Relaxed surfaces of Ni15Cu4Ga (P4/mmm)

Miller indices refer to the conventional cell with roughly a = 3.5 Å, c = 17.7 Å. A slab's termination, or an adsorbate's site, needn't be the most stable one. Unless it was free, the lattice is the bulk crystal's, which may come from another functional.

A (115) slab with Cl added as an adsorbate (ClCu16Ga4Ni60, net moment 36 μB), relaxed in r2SCAN with the first 40 atoms held:
81
Lattice="4.962 0 0 2.481 21.4532 0 0 0 20.248" pbc="T T F"
Ga 2.481 14.284 5.7
Cu 4.962 1.407 5.805
Cu 2.481 5.694 5.806
Cu 4.962 9.982 5.804
Cu 4.962 18.573 5.809
Ni 2.481 1.414 5.883
Ni 1.246 3.547 5.884
Ni 3.716 3.547 5.884
Ni 4.962 5.694 5.883
Ni 1.231 7.832 5.887
Ni 3.731 7.832 5.887
Ni 2.481 9.978 5.886
Ni 3.72 12.123 5.867
Ni 6.204 12.123 5.867
Ni 4.962 14.285 5.859
Ni 3.721 16.435 5.882
Ni 6.203 16.435 5.882
Ni 2.481 18.59 5.887
Ni 3.719 20.717 5.882
Ni 6.205 20.717 5.882
Ni 2.481 12.857 7.844
Ni 1.233 2.113 7.859
Ni 3.729 2.113 7.859
Ni 2.481 4.262 7.857
Cu 4.962 4.258 7.882
Ni 1.249 6.393 7.858
Ni 3.713 6.393 7.858
Cu 2.481 8.535 7.882
Ni 4.962 8.547 7.864
Ni 3.733 10.673 7.858
Ni 6.191 10.673 7.858
Ga 4.962 12.852 7.881
Ni 3.709 15.007 7.852
Ni 6.215 15.007 7.852
Cu 2.481 17.154 7.882
Ni 4.962 17.159 7.858
Ni 3.728 19.287 7.859
Ni 6.196 19.287 7.859
Ni 2.481 21.439 7.858
Cu 4.962 21.43 7.883
Ni 1.234 0.692 9.889
Ni 3.728 0.692 9.889
Cu 2.481 2.825 9.865
Ni 4.962 2.815 9.889
Ni 1.247 4.964 9.89
Ni 3.715 4.964 9.89
Ni 2.481 7.087 9.886
Cu 4.962 7.094 9.861
Ni 1.23 9.243 9.885
Ni 3.732 9.243 9.885
Ga 2.481 11.409 9.886
Ni 4.962 11.41 9.934
Ni 3.713 13.577 9.897
Ni 6.211 13.577 9.897
Ni 2.481 15.698 9.9
Cu 4.962 15.728 9.855
Ni 3.729 17.873 9.886
Ni 6.195 17.873 9.886
Cu 2.481 20.005 9.864
Ni 4.962 19.998 9.89
Ni 4.962 14.325 11.829
Ni 2.481 1.389 11.866
Cu 4.962 1.397 11.943
Ni 1.238 3.53 11.865
Ni 3.724 3.53 11.865
Cu 2.481 5.663 11.94
Ni 4.962 5.652 11.862
Ni 1.241 7.789 11.86
Ni 3.721 7.789 11.86
Ni 2.481 9.91 11.874
Ni 3.754 12.093 11.932
Ni 6.17 12.093 11.932
Ni 3.721 16.464 11.855
Ni 6.203 16.464 11.855
Ni 2.481 18.582 11.861
Cu 4.962 18.587 11.942
Ni 3.726 20.72 11.864
Ni 6.198 20.72 11.864
Ga 4.962 9.925 12.012
Cu 2.481 14.34 11.971
Cl 2.481 12.652 13.696

A (115) slab with Cl added as an adsorbate (ClCu16Ga4Ni60, net moment 36.2 μB), relaxed in r2SCAN with the first 40 atoms held:
81
Lattice="4.962 0 0 2.481 21.4532 0 0 0 20.248" pbc="T T F"
Ga 2.481 14.284 5.7
Cu 4.962 1.407 5.805
Cu 2.481 5.694 5.806
Cu 4.962 9.982 5.804
Cu 4.962 18.573 5.809
Ni 2.481 1.414 5.883
Ni 1.246 3.547 5.884
Ni 3.716 3.547 5.884
Ni 4.962 5.694 5.883
Ni 1.231 7.832 5.887
Ni 3.731 7.832 5.887
Ni 2.481 9.978 5.886
Ni 3.72 12.123 5.867
Ni 6.204 12.123 5.867
Ni 4.962 14.285 5.859
Ni 3.721 16.435 5.882
Ni 6.203 16.435 5.882
Ni 2.481 18.59 5.887
Ni 3.719 20.717 5.882
Ni 6.205 20.717 5.882
Ni 2.481 12.857 7.844
Ni 1.233 2.113 7.859
Ni 3.729 2.113 7.859
Ni 2.481 4.262 7.857
Cu 4.962 4.258 7.882
Ni 1.249 6.393 7.858
Ni 3.713 6.393 7.858
Cu 2.481 8.535 7.882
Ni 4.962 8.547 7.864
Ni 3.733 10.673 7.858
Ni 6.191 10.673 7.858
Ga 4.962 12.852 7.881
Ni 3.709 15.007 7.852
Ni 6.215 15.007 7.852
Cu 2.481 17.154 7.882
Ni 4.962 17.159 7.858
Ni 3.728 19.287 7.859
Ni 6.196 19.287 7.859
Ni 2.481 21.439 7.858
Cu 4.962 21.43 7.883
Ni 1.234 0.688 9.889
Ni 3.728 0.688 9.889
Cu 2.481 2.822 9.865
Ni 4.962 2.813 9.89
Ni 1.246 4.964 9.889
Ni 3.716 4.964 9.889
Ni 2.481 7.087 9.887
Cu 4.962 7.098 9.859
Ni 1.245 9.245 9.895
Ni 3.717 9.245 9.895
Ga 2.481 11.402 9.9
Ni 4.962 11.415 9.921
Ni 3.714 13.575 9.898
Ni 6.21 13.575 9.898
Ni 2.481 15.708 9.878
Cu 4.962 15.723 9.858
Ni 3.73 17.867 9.887
Ni 6.194 17.867 9.887
Cu 2.481 19.998 9.865
Ni 4.962 19.994 9.891
Ni 4.962 14.295 11.846
Ni 2.481 1.38 11.865
Cu 4.962 1.388 11.942
Ni 1.236 3.525 11.864
Ni 3.726 3.525 11.864
Cu 2.481 5.656 11.938
Ni 4.962 5.655 11.859
Ni 1.248 7.785 11.858
Ni 3.714 7.785 11.858
Ga 4.962 9.913 11.939
Ni 3.738 12.137 11.942
Ni 6.186 12.137 11.942
Cu 2.481 14.313 11.931
Ni 3.716 16.435 11.859
Ni 6.208 16.435 11.859
Ni 2.481 18.565 11.862
Cu 4.962 18.567 11.941
Ni 3.726 20.707 11.864
Ni 6.198 20.707 11.864
Ni 2.481 9.956 11.98
Cl 2.481 11.537 13.736
